Relaxed point defects in AlFe3Si2 (P-3m1)

Each is one defect in a periodic cell, named by the atoms that it adds and removes. Nearby atoms may have rearranged, and its site needn't be the most stable one. Unless it was free, the lattice is the bulk crystal's, which may come from another functional.

One Fe vacancy (Al14Fe41Si28), relaxed in r2SCAN:
83
Lattice="-7.7898 -6.7461 0 -1.9474 10.1192 0 3.8949 0 -9.5773" pbc="T T T"
Al -3.894 -6.669 -9.56
Al -2.015 -3.411 -9.558
Al -3.899 0.017 -9.575
Al -0.013 -0.011 -9.575
Al 2.014 3.333 -9.559
Al -1.931 3.367 -9.573
Al 0 6.746 -9.573
Fe -1.961 -1.147 -8.723
Fe 1.964 -1.106 -8.726
Fe 0.027 2.249 -8.724
Fe -3.908 2.271 -8.724
Fe -1.972 5.627 -8.724
Fe 1.955 5.598 -8.725
Si -3.897 -2.222 -8.023
Si 0.004 -2.246 -8.033
Si -5.843 1.12 -8.033
Si -1.947 1.124 -8.03
Si 1.924 1.11 -8.024
Si -3.871 4.485 -8.022
Si -0.003 4.5 -8.033
Fe -1.963 -3.382 -7.172
Fe -3.898 0.007 -7.185
Fe -0.006 -0.006 -7.184
Fe -5.842 3.391 -7.174
Fe -1.941 3.372 -7.183
Fe 1.964 3.363 -7.174
Fe 0.001 6.747 -7.186
Si -3.895 -4.497 -6.294
Si -5.841 -1.114 -6.342
Si -1.952 -1.116 -6.338
Si -3.885 2.248 -6.339
Si -0.005 2.241 -6.343
Si -1.938 5.615 -6.34
Si -0.011 8.991 -6.342
Fe -3.896 -2.26 -5.654
Fe 1.957 1.128 -5.656
Fe -3.902 4.503 -5.654
Fe -5.844 1.13 -5.646
Fe -1.948 1.124 -5.643
Fe 0.005 4.496 -5.647
Fe -1.952 7.867 -5.645
Al -5.841 -3.373 -4.773
Al -3.896 -0.003 -4.792
Al 0.001 -0.001 -4.787
Al -5.841 3.373 -4.778
Al -1.949 3.376 -4.787
Al -3.895 6.746 -4.775
Al -0.001 6.747 -4.792
Fe -3.893 -4.498 -3.923
Fe -5.845 -1.124 -3.941
Fe -1.948 -1.126 -3.934
Fe -3.894 2.247 -3.938
Fe 0 2.249 -3.946
Fe -7.79 2.251 -3.94
Fe -1.947 5.622 -3.936
Si -1.948 1.124 -3.253
Si 0.001 4.498 -3.252
Si -5.844 -5.623 -3.249
Si -3.898 -2.248 -3.23
Si -5.843 1.126 -3.237
Si -3.89 4.494 -3.23
Si -1.948 7.874 -3.232
Fe -5.853 -3.379 -2.375
Fe -7.791 0.012 -2.399
Fe -3.906 -0.007 -2.399
Fe -0.001 0.012 -2.379
Fe -5.832 3.368 -2.395
Fe -1.936 3.368 -2.379
Fe -3.894 6.745 -2.389
Si -5.836 -1.123 -1.556
Si -1.954 -1.138 -1.552
Si -7.792 2.242 -1.556
Si 0.001 2.248 -1.592
Si -3.9 2.254 -1.555
Si -1.956 5.634 -1.553
Si -5.827 5.623 -1.545
Fe -7.791 -2.221 -0.876
Fe -5.843 1.124 -0.852
Fe -1.971 1.109 -0.878
Fe -7.766 4.485 -0.874
Fe -3.909 -2.259 -0.845
Fe -3.877 4.49 -0.845
Fe -1.95 7.889 -0.846

One Al vacancy (Al13Fe42Si28, net moment 9.9 μB), relaxed in r2SCAN:
83
Lattice="-7.7898 -6.7461 0 -1.9474 10.1192 0 3.8949 0 -9.5773" pbc="T T T"
Al -1.96 -3.376 -9.573
Al -3.894 0.013 -9.572
Al 0.009 -0.009 -9.573
Fe -3.896 -4.667 -8.71
Fe -1.949 -1.123 -8.723
Fe 2.096 -1.043 -8.717
Fe -0.013 2.249 -8.746
Fe -4.042 2.338 -8.71
Fe -1.938 5.634 -8.744
Fe 1.954 5.608 -8.743
Si -0.022 -2.257 -8.012
Si -3.891 -2.225 -8.008
Si -5.843 1.014 -8.008
Si -1.93 1.109 -8.012
Si 1.854 1.178 -8.015
Si 0.001 4.496 -8.027
Si -3.799 4.554 -8.008
Fe -5.841 3.375 -7.34
Fe -1.975 -3.379 -7.19
Fe -3.89 0.032 -7.187
Fe 0.025 -0.022 -7.192
Fe -1.956 3.355 -7.198
Fe 1.968 3.371 -7.195
Fe -0.009 6.763 -7.195
Si -3.895 -4.439 -6.299
Si -5.844 -1.118 -6.341
Si -1.947 -1.124 -6.345
Si -3.85 2.226 -6.3
Si 0.007 2.247 -6.35
Si -1.951 5.613 -6.346
Si -0.044 8.965 -6.301
Fe 1.968 1.112 -5.658
Fe -5.849 1.152 -5.652
Fe -3.917 4.483 -5.66
Fe 0.002 4.492 -5.653
Fe -3.896 -2.226 -5.633
Fe -1.927 1.116 -5.64
Fe -1.959 7.859 -5.64
Al -5.845 -3.366 -4.789
Al -1.947 -3.373 -4.789
Al -3.898 0.005 -4.783
Al 0.004 -0.004 -4.787
Al -5.847 3.377 -4.79
Al -1.945 3.368 -4.794
Al 0.002 6.739 -4.789
Fe -3.883 -4.486 -3.937
Fe -5.844 -1.119 -3.924
Fe -1.925 -1.11 -3.917
Fe 0.007 2.221 -3.926
Fe -7.81 2.261 -3.919
Fe -3.915 2.257 -3.937
Fe -1.946 5.599 -3.944
Si -5.798 -5.592 -3.276
Si -1.992 1.147 -3.278
Si -1.948 7.812 -3.278
Si -3.891 -2.24 -3.231
Si -5.85 1.126 -3.228
Si -3.895 4.497 -3.233
Si 0.002 4.491 -3.236
Fe -5.834 -3.39 -2.382
Fe -7.811 0.002 -2.382
Fe -3.886 0.018 -2.38
Fe -1.952 3.341 -2.39
Fe -5.867 3.395 -2.385
Fe -3.867 6.752 -2.387
Fe -0.001 -0.002 -2.237
Si -2.043 -1.181 -1.57
Si -5.844 -1.123 -1.551
Si -7.696 2.195 -1.562
Si -3.912 2.264 -1.566
Si 0 2.359 -1.569
Si -5.82 5.63 -1.565
Si -1.952 5.598 -1.569
Fe -1.8 1.035 -0.868
Fe -7.938 4.417 -0.86
Fe -3.894 4.496 -0.855
Fe -1.947 8.04 -0.867
Fe -3.904 -2.261 -0.833
Fe -7.797 -2.235 -0.834
Fe -5.829 1.124 -0.831
Al -5.851 3.382 -0.004
Al -1.949 3.36 -0.005
Al -3.882 6.749 -0.005

One Si vacancy (Al14Fe42Si27, net moment 4 μB), relaxed in r2SCAN:
83
Lattice="-7.7898 -6.7461 0 -1.9474 10.1192 0 3.8949 0 -9.5773" pbc="T T T"
Al -3.891 -6.663 -9.553
Al -2.019 -3.416 -9.555
Al -3.895 0.012 -9.571
Al -0.009 -0.011 -9.57
Al 2.022 3.328 -9.554
Al -1.931 3.366 -9.571
Al 0.002 6.745 -9.574
Fe -1.958 -1.148 -8.724
Fe 1.965 -1.108 -8.725
Fe 0.027 2.247 -8.723
Fe -3.904 2.269 -8.724
Fe -1.969 5.625 -8.726
Fe 1.958 5.598 -8.726
Si -3.894 -2.27 -8.011
Si 0.017 -2.24 -8.037
Si -5.838 1.105 -8.036
Si -1.945 1.122 -8.031
Si 1.967 1.132 -8.012
Si -3.91 4.506 -8.012
Si -0.013 4.503 -8.037
Fe -1.912 -3.357 -7.171
Fe -3.891 -0.002 -7.184
Fe 0 0 -7.182
Fe -5.841 3.333 -7.17
Fe -1.946 3.371 -7.183
Fe 1.919 3.39 -7.17
Fe 0.002 6.744 -7.186
Fe -3.891 -4.5 -6.493
Si -5.841 -1.108 -6.336
Si -1.941 -1.111 -6.336
Si -3.88 2.236 -6.337
Si -0.013 2.242 -6.339
Si -1.928 5.612 -6.335
Si -0.015 8.983 -6.336
Fe -3.892 -2.237 -5.644
Fe -5.843 1.124 -5.642
Fe -1.945 1.122 -5.64
Fe 1.937 1.115 -5.645
Fe -3.878 4.488 -5.644
Fe 0.005 4.497 -5.642
Fe -1.946 7.866 -5.64
Al -5.824 -3.383 -4.785
Al -1.96 -3.384 -4.788
Al -3.895 0.002 -4.785
Al -0.002 -0.007 -4.78
Al -5.838 3.388 -4.789
Al -1.94 3.371 -4.78
Al 0.001 6.745 -4.786
Fe -3.89 -4.5 -3.929
Fe -5.843 -1.125 -3.936
Fe -1.947 -1.127 -3.931
Fe -7.787 2.249 -3.937
Fe -3.89 2.245 -3.935
Fe 0.002 2.246 -3.939
Fe -1.945 5.621 -3.933
Si -5.841 -5.624 -3.251
Si 0.003 4.496 -3.25
Si -3.897 -2.251 -3.233
Si -5.841 1.123 -3.236
Si -1.945 1.122 -3.248
Si -3.887 4.492 -3.233
Si -1.945 7.871 -3.232
Fe -5.849 -3.38 -2.377
Fe -7.789 0.011 -2.396
Fe -3.903 -0.008 -2.395
Fe 0 0.009 -2.376
Fe -5.829 3.366 -2.396
Fe -1.933 3.365 -2.376
Fe -3.892 6.744 -2.391
Si -5.834 -1.124 -1.552
Si -7.789 2.239 -1.552
Si 0.002 2.247 -1.577
Si -3.898 2.251 -1.551
Si -5.826 5.622 -1.552
Si -1.953 5.632 -1.551
Si -1.951 -1.139 -1.549
Fe -7.788 -2.221 -0.876
Fe -5.841 1.123 -0.851
Fe -1.97 1.106 -0.875
Fe -7.762 4.482 -0.877
Fe -3.907 -2.261 -0.847
Fe -3.875 4.489 -0.847
Fe -1.948 7.887 -0.847
